Relaxed crystal structures

Dy5Tl3 (I4/mcm), relaxed in r2SCAN:
{"group": "I4/mcm", "cell": {"a": 8.013, "c": 14.272}, "sites": [["Dy", "4c", 0, 0, 0], ["Dy", "16l", 0.1615, 0.6615, 0.1508], ["Tl", "4a", 0, 0, 0.25], ["Tl", "8h", 0.3656, 0.8656, 0]]}

Hf5Ge3 (I4/mcm), relaxed in r2SCAN:
{"group": "I4/mcm", "cell": {"a": 6.982, "c": 12.438}, "sites": [["Hf", "4c", 0, 0, 0], ["Hf", "16l", 0.1587, 0.6587, 0.1519], ["Ge", "4a", 0, 0, 0.25], ["Ge", "8h", 0.3615, 0.8615, 0]]}
